Relaxed crystal structures

InSbSe (P3m1), relaxed in r2SCAN+rVV10:
{"group": "P3m1", "cell": {"a": 4.07, "c": 13.17}, "sites": [["Sb", "1b", "1/3", "2/3", 0.065], ["Sb", "1c", "2/3", "1/3", 0.9423], ["Se", "1a", 0, 0, 0.3051], ["Se", "1a", 0, 0, 0.7058], ["In", "1b", "1/3", "2/3", 0.3994], ["In", "1b", "1/3", "2/3", 0.6114]]}

Ga2SbSe2 (R-3m), relaxed in r2SCAN+rVV10:
{"group": "R-3m", "cell": {"a": 3.834, "c": 63.871}, "sites": [["Sb", "6c", 0, 0, 0.3467], ["Se", "6c", 0, 0, 0.0677], ["Se", "6c", 0, 0, 0.141], ["Ga", "6c", 0, 0, 0.752], ["Ga", "6c", 0, 0, 0.7901]]}

Ga4Sb3Se4 (P312), relaxed in r2SCAN+rVV10:
{"group": "P312", "cell": {"a": 7.391, "c": 13.669}, "sites": [["Sb", "6l", 0.3328, 0, 0.0569], ["Se", "2g", 0, 0, 0.3217], ["Se", "6l", 0.5013, -0.0005, 0.3251], ["Ga", "2i", "2/3", "1/3", 0.4113], ["Ga", "6l", 0.1647, 0.3308, 0.411]]}

AgSbSe (Pnma), relaxed in r2SCAN+rVV10:
{"group": "Pnma", "cell": {"a": 12.704, "b": 4.297, "c": 6.348}, "sites": [["Ag", "4c", 0.1721, 0.25, 0.049], ["Sb", "4c", 0.0174, 0.25, 0.3522], ["Se", "4c", 0.1671, 0.75, 0.8128]]}

CuSbSe (Pbcn), relaxed in r2SCAN+rVV10:
{"group": "Pbcn", "cell": {"a": 12.256, "b": 7.057, "c": 6.769}, "sites": [["Cu", "8d", 0.1791, 0.3672, 0.1077], ["Sb", "8d", 0.0155, 0.1974, 0.9597], ["Se", "8d", 0.1801, 0.3245, 0.4604]]}

GaSbSe (Pnma), relaxed in r2SCAN+rVV10:
{"group": "Pnma", "cell": {"a": 15.979, "b": 3.961, "c": 5.034}, "sites": [["Ga", "4c", 0.1755, 0.25, 0.8817], ["Sb", "4c", 0.0363, 0.25, 0.167], ["Se", "4c", 0.1841, 0.75, 0.5797]]}

In2SbSe2 (C2/m), relaxed in r2SCAN+rVV10:
{"group": "C2/m", "cell": {"a": 28.308, "b": 4.147, "c": 4.811, "beta": 90.67}, "sites": [["In", "4i", 0.0457, 0, 0.1234], ["In", "4i", 0.6467, 0, 0.6353], ["Se", "4i", 0.5576, 0, 0.4743], ["Se", "4i", 0.1364, 0, 0.9806], ["Sb", "4i", 0.7302, 0, 0.3288]]}

GaSbSe (P2/m), relaxed in r2SCAN+rVV10:
{"group": "P2/m", "cell": {"a": 16.696, "b": 3.958, "c": 4.928, "beta": 90.66}, "sites": [["Ga", "2m", 0.0703, 0, 0.0954], ["Ga", "2n", 0.2246, 0.5, 0.5971], ["Se", "2n", 0.0915, 0.5, 0.394], ["Se", "2m", 0.2068, 0, 0.8996], ["Sb", "2n", 0.3587, 0.5, 0.3219], ["Sb", "2m", 0.4292, 0, 0.663]]}

InSbSe (P2/m), relaxed in r2SCAN+rVV10:
{"group": "P2/m", "cell": {"a": 17.692, "b": 4.144, "c": 4.818, "beta": 90.48}, "sites": [["In", "2m", 0.0732, 0, 0.1227], ["In", "2n", 0.2345, 0.5, 0.6328], ["Se", "2n", 0.0921, 0.5, 0.4732], ["Se", "2m", 0.2183, 0, 0.9781], ["Sb", "2n", 0.3683, 0.5, 0.3258], ["Sb", "2m", 0.4329, 0, 0.6653]]}

In3SbSe2 (Amm2), relaxed in r2SCAN+rVV10:
{"group": "Amm2", "cell": {"a": 4.288, "b": 7.599, "c": 12.759}, "sites": [["In", "2a", 0, 0, 0], ["In", "4e", 0.5, 0.1877, 0.7598], ["Sb", "2b", 0.5, 0, 0.1359], ["Se", "4d", 0, 0.275, 0.8798]]}

Cu2Sb2Se3 (P21/m), relaxed in r2SCAN+rVV10:
{"group": "P2_1/m", "cell": {"a": 15.221, "b": 4.081, "c": 5.616, "beta": 98.85}, "sites": [["Sb", "2e", 0.0147, 0.25, 0.8356], ["Sb", "2e", 0.4242, 0.25, 0.7916], ["Cu", "2e", 0.1511, 0.25, 0.622], ["Cu", "2e", 0.2659, 0.75, 0.1666], ["Se", "2e", 0.1467, 0.75, 0.3989], ["Se", "2e", 0.2712, 0.25, 0.9492], ["Se", "2e", 0.3925, 0.75, 0.484]]}

RhSbSe (Pca21), relaxed in r2SCAN:
{"group": "Pca2_1", "cell": {"a": 6.228, "b": 6.228, "c": 6.218}, "sites": [["Rh", "4a", 0.9989, 0.2551, 0], ["Sb", "4a", 0.6207, 0.8717, 0.6209], ["Se", "4a", 0.3772, 0.6275, 0.3783]]}

RhSbSe (Pmn21), relaxed in r2SCAN:
{"group": "Pmn2_1", "cell": {"a": 3.895, "b": 5.142, "c": 6.226}, "sites": [["Rh", "2a", 0, 0.7431, 0], ["Sb", "2a", 0, 0.9635, 0.372], ["Se", "2a", 0, 0.5481, 0.6276]]}

RhSbSe (Pbca), relaxed in r2SCAN:
{"group": "Pbca", "cell": {"a": 6.228, "b": 6.297, "c": 12.501}, "sites": [["Rh", "8c", 0.0011, 0.1692, 0.3744], ["Sb", "8c", 0.1197, 0.0496, 0.183], ["Se", "8c", 0.3713, 0.3032, 0.4319]]}

IrSbSe (Pmn21), relaxed in r2SCAN:
{"group": "Pmn2_1", "cell": {"a": 3.942, "b": 5.12, "c": 6.221}, "sites": [["Ir", "2a", 0, 0.7434, 0], ["Sb", "2a", 0, 0.9669, 0.3716], ["Se", "2a", 0, 0.5446, 0.6263]]}
